Relaxed surfaces of Pb3Ti2W2O13 (Fmm2)

Miller indices refer to the conventional cell with roughly a = 5.5 Å, b = 33.4 Å, c = 5.5 Å. A slab's termination, or an adsorbate's site, needn't be the most stable one. Unless it was free, the lattice is the bulk crystal's, which may come from another functional.

A (010) slab (13 O, 3 Pb, 2 Ti and 2 W atoms), relaxed in r2SCAN+rVV10:
20
Lattice="3.9024 0 0 -0.0251 3.9023 0 0 0 30.4798" pbc="T T F"
O 0.03 3.848 7.354
W 0.106 3.772 9.035
O -0.002 1.92 9.315
O 1.958 3.892 9.315
O 3.88 0.023 11.289
Pb 2.153 1.739 11.357
Ti 0.098 3.78 13.237
O 1.968 0.029 13.256
O 3.861 1.934 13.256
O 3.882 0.02 15.24
Pb 2.154 1.737 15.24
O 1.968 0.029 17.224
O 3.861 1.934 17.224
Ti 0.098 3.78 17.242
Pb 2.153 1.739 19.123
O 3.88 0.023 19.191
O -0.002 1.92 21.165
O 1.958 3.892 21.165
W 0.106 3.772 21.445
O 0.03 3.848 23.126

A (010) slab (26 O, 6 Pb, 4 Ti and 4 W atoms), relaxed in r2SCAN+rVV10 with the first 22 atoms held:
40
Lattice="3.9024 0 0 -0.0251 3.9023 0 0 0 46.7114" pbc="T T F"
O 3.883 0.02 15.24
Pb 2.152 1.739 15.24
O 1.968 0.027 17.222
O 3.863 1.935 17.222
Ti 0.098 3.78 17.24
Pb 2.149 1.742 19.126
O 3.88 0.022 19.192
O 0 1.92 21.145
O 1.957 3.89 21.145
W 0.113 3.765 21.425
O 0.025 3.853 23.11
O 1.989 1.902 23.602
W 2.077 1.814 25.287
O 0.018 1.939 25.566
O 1.938 3.872 25.566
O 1.916 1.973 27.519
Pb 0.185 3.693 27.585
Ti 2.062 1.829 29.471
O 0.004 1.979 29.489
O 1.899 3.886 29.489
O 1.919 1.971 31.472
Pb 0.189 3.69 31.472
O 0.03 3.848 7.354
W 0.106 3.772 9.035
O -0.002 1.92 9.315
O 1.958 3.892 9.315
O 3.88 0.023 11.289
Pb 2.153 1.739 11.357
Ti 0.098 3.78 13.237
O 1.968 0.029 13.256
O 3.861 1.934 13.256
Ti 2.062 1.828 33.474
O 0.004 1.98 33.455
O 1.897 3.885 33.455
O 1.916 1.974 35.423
Pb 0.189 3.69 35.354
O 0.019 1.941 37.396
O 1.937 3.871 37.396
W 2.069 1.821 37.677
O 1.994 1.896 39.357
